Crystal record: LaTiNi2Ge2 (P-3m1)

The starting structure is a guess, made by putting other elements into another crystal's structure, and relaxing or resizing it with learned potentials.

Method
r2SCAN: meta-GGA DFT (VASP), gave the structure
PBEsol: plane-wave DFT (GPAW), relaxed for itself
PET-OMat-S: machine-learned potential, relaxed for itself
rVV10: plane-wave DFT (VASP), at the r2SCAN geometry

Computing times, on virtual CPUs of a shared Intel Xeon server
Method | k-points | One run
r2SCAN (VASP) | 10×10×5 | not given
r2SCAN (GPAW) | 10×10×5 | 5.3 min on 4 CPUs
PBEsol (GPAW) | 10×10×5 | 2.9 min on 2 CPUs
rVV10 (VASP) | 10×10×5 | not given
SCAN (VASP) | 10×10×5 | not given
TM (VASP) | 10×10×5 | not given
PET-OMat-S | n/a | under 1 s on 1 CPU
One run is the wall time to compute the 6-atom cell from scratch, at fixed geometry with those k-points, plus any analysis of its bands, orbitals and charges, which differs between methods.

The properties listed below are for a state with no moment on Ni. The density of states is a broadened average over interpolated bands, and can be 20% or more from the value at the Fermi level itself.

Structure
data_LaTiNi2Ge2
_symmetry_space_group_name_H-M 'P-3m1'
_symmetry_Int_Tables_number 164
_cell_length_a 4.109
_cell_length_b 4.109
_cell_length_c 7.106
_cell_angle_alpha 90
_cell_angle_beta 90
_cell_angle_gamma 120
loop_
_atom_site_label
_atom_site_fract_x
_atom_site_fract_y
_atom_site_fract_z
Ti1 0 0 0.5
Ni1 0.3333 0.6667 0.3469
Ge1 0.6667 0.3333 0.2944
La1 0 0 0

Properties
Formation energy (eV/atom): r2SCAN gives −0.799, PBEsol gives −0.790, PET-OMat-S gives −0.740
Volume per atom (Å³): r2SCAN gives 17.31, PBEsol gives 16.91, PET-OMat-S gives 17.53
Bulk modulus (GPa): PET-OMat-S gives 105
Density of states at E_F (states/eV per atom): r2SCAN gives 0.59, PBEsol gives 0.65, rVV10 gives 0.66

It has no band gap in r2SCAN, and the states at the Fermi level are mainly Ni d and Ti d.

Stability
At 0 K, PET-OMat-S finds no imaginary vibration in a supercell of 24 atoms.